Relaxed structures from a DFT study of SiH3 adsorbed on Si/Ti-terminated Ti5Si3(0001)

They can include metastable forms and reference structures, such as a clean host or a free molecule. Learned potentials proposed many of the starting structures, and made any amorphous part.

A slab (H3Si37Ti54, net moment 2.9 μB), relaxed in rev-vdW-DF2 with the first 48 atoms held:
94
Lattice="12.894 0 0 -6.447 11.1665 0 0 0 25" pbc="T T F"
Si 6.447 0.807 6
Si 2.525 1.458 6
Si 10.369 1.458 6
Ti 0 1.858 6
Ti 4.838 2.793 6
Ti 8.056 2.793 6
Si 0 4.529 6
Si 3.922 5.18 6
Si 8.972 5.18 6
Ti 6.447 5.58 6
Ti -1.609 6.515 6
Ti 1.609 6.515 6
Si 6.447 8.251 6
Si -2.525 8.902 6
Si 2.525 8.902 6
Ti 0 9.303 6
Ti -4.838 10.237 6
Ti 4.838 10.237 6
Ti 4.298 0 7.276
Ti 8.596 0 7.276
Ti -2.149 3.722 7.276
Ti 2.149 3.722 7.276
Ti -4.298 7.444 7.276
Ti 4.298 7.444 7.276
Ti 1.609 0.929 8.552
Ti 11.285 0.929 8.552
Ti 6.447 1.864 8.552
Si 3.922 2.264 8.552
Si 8.972 2.264 8.552
Si 0 2.915 8.552
Ti 4.838 4.651 8.552
Ti 8.056 4.651 8.552
Ti 0 5.586 8.552
Si -2.525 5.987 8.552
Si 2.525 5.987 8.552
Si 6.447 6.637 8.552
Ti -1.609 8.373 8.552
Ti 1.609 8.373 8.552
Ti 6.447 9.308 8.552
Si -3.922 9.709 8.552
Si 3.922 9.709 8.552
Si 0 10.36 8.552
Ti 4.298 0 9.829
Ti 8.596 0 9.829
Ti -2.149 3.722 9.829
Ti 2.149 3.722 9.829
Ti -4.298 7.444 9.829
Ti 4.298 7.444 9.829
Ti -1.567 6.54 11.03
Ti 1.585 6.531 11.05
Si 6.446 0.769 11.111
Si 2.552 1.473 11.091
Si 10.341 1.472 11.087
Ti -0.001 1.825 11.085
Ti 4.866 2.81 11.082
Ti 8.031 2.815 11.084
Si 0.001 4.497 11.109
Si 3.888 5.199 11.111
Si 9.023 5.21 11.126
Ti 6.453 5.548 11.085
Si 6.445 8.221 11.087
Si -2.554 8.919 11.11
Si 2.554 8.919 11.09
Ti 0.001 9.275 11.051
Ti -4.867 10.254 11.083
Ti 4.865 10.254 11.077
Ti 4.278 0.004 12.544
Ti 8.606 0.004 12.539
Ti 2.14 3.702 12.544
Ti 10.763 3.688 12.541
Ti 4.309 7.451 12.539
Ti 8.574 7.475 12.541
Ti 1.563 8.347 13.437
Ti 1.629 0.94 13.478
Ti 11.269 0.926 13.469
Ti 6.449 1.866 13.474
Ti 8.048 4.646 13.477
Ti 4.84 4.652 13.473
Ti 0.006 5.578 13.543
Si -2.537 5.98 13.545
Ti -1.614 8.383 13.542
Ti 6.437 9.298 13.469
Si 2.523 5.988 13.624
Si 0 10.358 13.627
Si 3.956 2.285 13.685
Si 8.941 2.28 13.686
Si 0.002 2.867 13.701
Si 6.446 6.602 13.689
Si -3.962 9.735 13.698
Si 3.94 9.719 13.67
Si -0.064 7.409 15.319
H -0.189 5.845 15.526
H -1.482 8.083 15.525
H 0.661 7.828 16.563

A slab (H3Si37Ti54, net moment 3.1 μB), relaxed in rev-vdW-DF2 with the first 48 atoms held:
94
Lattice="12.894 0 0 -6.447 11.1665 0 0 0 25" pbc="T T F"
Si 6.447 0.807 6
Si 2.525 1.458 6
Si 10.369 1.458 6
Ti 0 1.858 6
Ti 4.838 2.793 6
Ti 8.056 2.793 6
Si 0 4.529 6
Si 3.922 5.18 6
Si 8.972 5.18 6
Ti 6.447 5.58 6
Ti -1.609 6.515 6
Ti 1.609 6.515 6
Si 6.447 8.251 6
Si -2.525 8.902 6
Si 2.525 8.902 6
Ti 0 9.303 6
Ti -4.838 10.237 6
Ti 4.838 10.237 6
Ti 4.298 0 7.276
Ti 8.596 0 7.276
Ti -2.149 3.722 7.276
Ti 2.149 3.722 7.276
Ti -4.298 7.444 7.276
Ti 4.298 7.444 7.276
Ti 1.609 0.929 8.552
Ti 11.285 0.929 8.552
Ti 6.447 1.864 8.552
Si 3.922 2.264 8.552
Si 8.972 2.264 8.552
Si 0 2.915 8.552
Ti 4.838 4.651 8.552
Ti 8.056 4.651 8.552
Ti 0 5.586 8.552
Si -2.525 5.987 8.552
Si 2.525 5.987 8.552
Si 6.447 6.637 8.552
Ti -1.609 8.373 8.552
Ti 1.609 8.373 8.552
Ti 6.447 9.308 8.552
Si -3.922 9.709 8.552
Si 3.922 9.709 8.552
Si 0 10.36 8.552
Ti 4.298 0 9.829
Ti 8.596 0 9.829
Ti -2.149 3.722 9.829
Ti 2.149 3.722 9.829
Ti -4.298 7.444 9.829
Ti 4.298 7.444 9.829
Ti 0 1.825 11.045
Ti -4.868 10.255 11.044
Ti 4.867 10.254 11.045
Si 6.447 0.776 11.088
Si 2.552 1.473 11.102
Si 10.341 1.474 11.103
Ti 4.865 2.809 11.084
Ti 8.028 2.809 11.082
Si 0 4.484 11.115
Si 3.895 5.196 11.088
Si 8.998 5.195 11.088
Ti 6.447 5.548 11.084
Ti -1.582 6.532 11.084
Ti 1.581 6.531 11.082
Si 6.447 8.22 11.103
Si -2.565 8.925 11.116
Si 2.564 8.925 11.116
Ti 0 9.271 11.084
Ti 4.311 0.022 12.542
Ti 8.583 0.02 12.542
Ti 2.173 3.721 12.542
Ti 10.722 3.724 12.542
Ti 4.311 7.424 12.542
Ti 8.584 7.422 12.542
Ti 1.625 0.938 13.513
Ti 11.27 0.938 13.512
Ti 6.448 1.844 13.472
Ti 4.819 4.662 13.472
Ti 8.075 4.661 13.472
Ti 0 5.593 13.474
Ti -1.604 8.37 13.474
Ti 1.603 8.37 13.474
Ti 6.447 9.29 13.514
Si 0 2.912 13.594
Si -3.925 9.71 13.59
Si 3.925 9.711 13.593
Si 3.965 2.289 13.697
Si 8.93 2.288 13.694
Si -2.493 6.005 13.685
Si 2.494 6.004 13.681
Si 6.447 6.588 13.697
Si 0 10.323 13.685
Si 0 0 15.212
H 1.262 0.726 15.729
H 11.634 0.725 15.732
H 6.448 9.707 15.721
